Relaxed point defects in Pd4LaAl (P4/mmm)

Each is one defect in a periodic cell, named by the atoms that it adds and removes. Nearby atoms may have rearranged, and its site needn't be the most stable one. Unless it was free, the lattice is the bulk crystal's, which may come from another functional.

One interstitial B atom (Al10BLa10Pd40), relaxed in r2SCAN with the lattice free:
61
Lattice="8.4637 -4.2319 0 4.2319 8.4637 0 0 0 11.5875" pbc="T T T"
La 8.486 4.226 2.05
Pd 6.382 -2.132 2.1
La 4.285 -0.043 2.079
La 8.456 0.031 2.079
Pd 2.139 2.11 2.145
Pd 6.359 2.12 2.1
Pd 10.592 2.098 2.1
La 4.292 4.257 2.079
Pd 6.381 6.354 2.1
La 4.218 8.427 2.079
Pd 4.259 -2.127 4.273
Pd 8.487 -2.12 4.256
Pd 2.137 -0.005 4.256
Pd 6.371 -0.006 4.278
Pd 4.254 2.108 4.256
Pd 8.482 2.116 4.273
Pd 2.141 4.225 4.256
Pd 6.376 4.231 4.273
Pd 10.597 4.221 4.273
Pd 4.255 6.342 4.278
Al 6.38 -2.125 5.766
Al 0.024 0.003 5.766
Al 4.246 -0.004 5.766
Al 8.495 -0.007 5.766
Al 2.139 2.11 5.766
Al 6.362 2.113 5.766
Al 10.599 2.101 5.766
Al 4.253 4.218 5.766
Al 8.486 4.226 5.766
Al 6.374 6.351 5.766
Pd 4.259 -2.127 7.259
Pd 8.487 -2.12 7.276
Pd 2.137 -0.005 7.276
Pd 6.371 -0.006 7.255
Pd 4.254 2.108 7.276
Pd 8.482 2.116 7.259
Pd 2.141 4.225 7.276
Pd 6.376 4.231 7.259
Pd 10.597 4.221 7.259
Pd 4.255 6.342 7.255
Pd 6.382 -2.132 9.432
Pd 2.139 2.11 9.388
Pd 6.359 2.12 9.432
Pd 10.592 2.098 9.432
Pd 6.381 6.354 9.432
La 4.285 -0.043 9.453
La 8.456 0.031 9.453
La 8.486 4.226 9.483
La 4.292 4.257 9.453
La 4.218 8.427 9.453
Pd 4.269 -2.125 11.56
Pd 8.427 -2.12 11.56
Pd 2.137 -0.065 11.56
Pd 6.371 -0.006 11.56
Pd 10.604 0.054 11.56
B 2.139 2.11 11.56
Pd 4.314 2.109 11.56
Pd 8.472 2.113 11.56
Pd 6.373 4.241 11.56
Pd 10.6 4.212 11.56
Pd 4.255 6.342 11.56
